Crystal record: Li2AgAuTiS4 (I222)

This crystal was derived from Li2Ag2TiS4 (I-42m; itself a constructed crystal) by replacing 50% of the Ag by Au in an ordered pattern.

Structure relaxed by r2SCAN in our DFT code. Also run on that structure: the hybrid HSE06 (VASP) and PBEsol+SOC (VASP). Relaxed separately: PBEsol (our DFT code).

Computing times, on virtual CPUs of a shared AMD EPYC server
Method | k-points | One run
r2SCAN (our DFT code) | 6×6×6 | 79 s on 1 CPU
PBEsol (our DFT code) | 6×6×6 | 63 s on 1 CPU
PBEsol+SOC (VASP) | 6×6×6 | not given
r2SCAN+D3(BJ) (our DFT code) | 6×6×6 | 54 s on 1 CPU
HSE06 (VASP) | 4×4×4 | not given
DD-r2SCANH (VASP) | 4×4×4 | not given
PBEsol+DMFT (w2dynamics) | 6×6×6 | not given
One run is the wall time to compute the 9-atom cell from scratch, at fixed geometry with those k-points, plus any analysis of its bands, orbitals and charges, which differs between methods. One run of DD-r2SCANH (VASP) leaves out the run for its permittivity. DMFT's k-points and times are for primitive cells, which can have fewer atoms, and one run covers its bands and all the iterations of its loop.

The formation energy's elemental references include the S8 molecule.

Orthorhombic, I222 (No. 23), with a = 5.818 Å, b = 5.961 Å, c = 10.803 Å
Li 4i (0, 0, 0.2897)
S 8k (0.281, 0.284, 0.3695)
Ti 2a (0, 0, 0)
Au 2b (1/2, 0, 0)
Ag 2d (0, 1/2, 0)

Li has 4 S at 2.50 to 2.51 Å.

Property | Method and value
Band gap (eV) | r2SCAN gives 1.54, HSE06 gives 2.16, PBEsol gives 1.26, PBEsol+SOC gives 1.27
Formation energy (eV/atom) | r2SCAN gives −1.038, PBEsol gives −0.919
Volume per atom (Å³) | r2SCAN gives 20.81, PBEsol gives 20.07
Mean static permittivity | PBEsol gives 9.0
Bulk modulus (GPa) | PBEsol gives 36
Harmonic-mean electron mass (m_e) | r2SCAN gives 0.622, PBEsol gives 0.524
Harmonic-mean hole mass (m_e) | r2SCAN gives 0.71, PBEsol gives 0.66
Long-wavelength refractive index | r2SCAN gives 2.38, PBEsol gives 2.53

In r2SCAN the gap is indirect. The machine-learned potential PET-OMAD-S+D3(BJ) disagrees on the volume per atom, giving 18.39 Å³. Dynamical mean-field theory (PBEsol+DMFT in w2dynamics; U = 3.7 eV and J = 0.57 eV on Ti d; a static U of 3 eV on S p) describes the paramagnet at 600 K. Such results depend on U and J, and a gap is typically 0.6 eV off. The paramagnet is an insulator, whose states are 2% Ti d just below the gap and 70% just above. It has a gap of about 1.3 eV and no large unscreened d moment.

At 0 K, r2SCAN finds a vibration that is very soft or unstable, though PBEsol finds no imaginary vibration at the zone centre.